Relaxed point defects in MnPd2 (I4/mmm)

Each is one defect in a periodic cell, named by the atoms that it adds and removes. Nearby atoms may have rearranged, and its site needn't be the most stable one. Unless it was free, the lattice is the bulk crystal's, which may come from another functional.

One Mn vacancy (Mn23Pd48, net moment 4.9 μB), relaxed in r2SCAN:
71
Lattice="0 0 11.0071 -9.9268 1.3924 5.5035 11.3192 -11.3192 -22.0141" pbc="T T T"
Mn 4.179 -9.917 -16.511
Mn 7.067 -9.909 -16.511
Mn 9.901 -9.901 -16.511
Pd 5.649 -8.499 -14.754
Pd 8.497 -8.497 -14.734
Pd 4.224 -9.921 -12.773
Pd 7.069 -9.916 -12.759
Pd 4.23 -7.089 -12.776
Pd 7.074 -7.074 -12.763
Pd 9.928 -9.928 -12.742
Mn 2.814 -8.505 -11.007
Mn 5.649 -8.497 -11.007
Mn 8.501 -8.501 -11.007
Mn 5.66 -5.66 -11.007
Pd 7.069 -9.916 -9.255
Pd 9.928 -9.928 -9.272
Pd 7.074 -7.074 -9.251
Pd 4.224 -9.921 -9.242
Pd 1.398 -7.095 -9.242
Pd 4.23 -7.089 -9.238
Pd 5.649 -8.499 -7.26
Pd 8.497 -8.497 -7.28
Pd -0.01 -5.677 -7.255
Pd 2.82 -5.67 -7.26
Pd 5.66 -5.66 -7.255
Pd 2.798 -8.521 -7.244
Mn 1.402 -7.14 -5.504
Mn 4.232 -7.088 -5.504
Mn 7.085 -7.085 -5.504
Mn -1.43 -4.257 -5.504
Mn 1.41 -4.252 -5.504
Mn 4.234 -4.234 -5.504
Pd 2.798 -8.521 -3.763
Pd -0.01 -5.677 -3.752
Pd 5.66 -5.66 -3.752
Pd 2.82 -5.67 -3.747
Pd -0.006 -2.832 -3.738
Pd 2.822 -2.822 -3.727
Pd 1.398 -7.095 -1.766
Pd -1.428 -4.257 -1.756
Pd 1.403 -4.25 -1.752
Pd 4.245 -4.245 -1.756
Pd -1.406 -1.406 -1.74
Pd 1.392 -1.392 -1.735
Mn -0.017 -5.675 0
Mn 2.822 -5.67 0
Mn -2.839 -2.839 0
Mn -0.01 -2.786 0
Mn 2.819 -2.819 0
Pd -1.406 -1.406 1.74
Pd 1.392 -1.392 1.735
Pd -1.428 -4.257 1.756
Pd 1.403 -4.25 1.752
Pd 4.245 -4.245 1.756
Pd -4.257 -1.428 1.756
Pd -2.838 -2.838 3.735
Pd -0.006 -2.832 3.738
Pd 2.822 -2.822 3.727
Pd -2.832 -0.006 3.738
Pd 0 0 3.737
Pd -5.677 -0.01 3.752
Mn -4.257 -1.43 5.504
Mn -1.422 -1.422 5.504
Mn 1.418 -1.418 5.504
Pd -2.838 -2.838 7.272
Pd -5.677 -0.01 7.255
Pd -2.832 -0.006 7.269
Pd 0 0 7.27
Pd -4.257 -1.428 9.251
Mn -5.675 -0.017 11.007
Mn -2.786 -0.01 11.007

One Pd vacancy (Mn24Pd47, net moment 0.1 μB), relaxed in r2SCAN:
71
Lattice="0 0 11.0071 -9.9268 1.3924 5.5035 11.3192 -11.3192 -22.0141" pbc="T T T"
Mn 9.919 -9.919 -16.56
Mn 4.213 -9.918 -16.493
Mn 7.059 -9.911 -16.514
Pd 8.496 -8.496 -14.763
Pd 5.655 -8.499 -14.746
Pd 4.229 -9.918 -12.762
Pd 7.089 -9.915 -12.762
Pd 9.913 -9.913 -12.774
Pd 4.234 -7.085 -12.768
Pd 7.08 -7.08 -12.764
Mn 2.81 -8.509 -11.049
Mn 5.661 -8.497 -11.009
Mn 8.508 -8.508 -10.983
Pd 4.217 -9.918 -9.273
Pd 1.401 -7.102 -9.273
Pd 4.233 -7.086 -9.256
Pd 7.062 -9.913 -9.24
Pd 9.921 -9.921 -9.196
Pd 7.074 -7.074 -9.244
Pd 2.808 -8.511 -7.268
Pd 5.642 -8.498 -7.261
Pd 8.492 -8.492 -7.263
Pd -0.012 -5.697 -7.259
Pd 2.821 -5.678 -7.261
Pd 5.66 -5.66 -7.256
Mn 1.401 -7.106 -5.485
Mn 4.224 -7.095 -5.487
Mn 7.072 -7.072 -5.504
Mn -1.43 -4.269 -5.505
Mn 1.408 -4.26 -5.507
Mn 4.247 -4.247 -5.504
Pd -0.008 -2.825 -3.769
Pd 2.823 -2.823 -3.756
Pd 2.798 -8.522 -3.698
Pd -0.013 -5.67 -3.736
Pd 2.82 -5.664 -3.739
Pd 5.66 -5.66 -3.742
Pd 1.401 -7.09 -1.755
Pd -1.429 -4.249 -1.757
Pd 1.404 -4.23 -1.755
Pd 4.239 -4.239 -1.756
Pd -1.416 -1.416 -1.765
Pd 1.406 -1.406 -1.767
Mn -0.016 -5.666 -0.003
Mn 2.822 -5.658 -0.002
Mn 5.66 -5.66 -0.002
Mn -2.832 -2.832 0.017
Mn -0.008 -2.821 0.018
Mn 2.811 -2.811 0.024
Mn 0 0 0.018
Pd -1.427 -4.263 1.765
Pd 1.406 -4.257 1.767
Pd 4.245 -4.245 1.763
Pd -4.263 -1.427 1.765
Pd -1.405 -1.405 1.805
Pd 1.398 -1.398 1.811
Pd -2.842 -2.842 3.742
Pd -0.009 -2.837 3.748
Pd 2.827 -2.827 3.744
Pd -5.697 -0.012 3.748
Pd -2.837 -0.009 3.748
Mn -4.269 -1.43 5.502
Mn -1.418 -1.418 5.462
Mn 1.4 -1.4 5.454
Pd -2.825 -0.008 7.238
Pd 0 0 7.215
Pd -2.841 -2.841 7.255
Pd -5.67 -0.013 7.271
Pd -4.249 -1.429 9.25
Mn -5.666 -0.016 11.004
Mn -2.821 -0.008 11.025
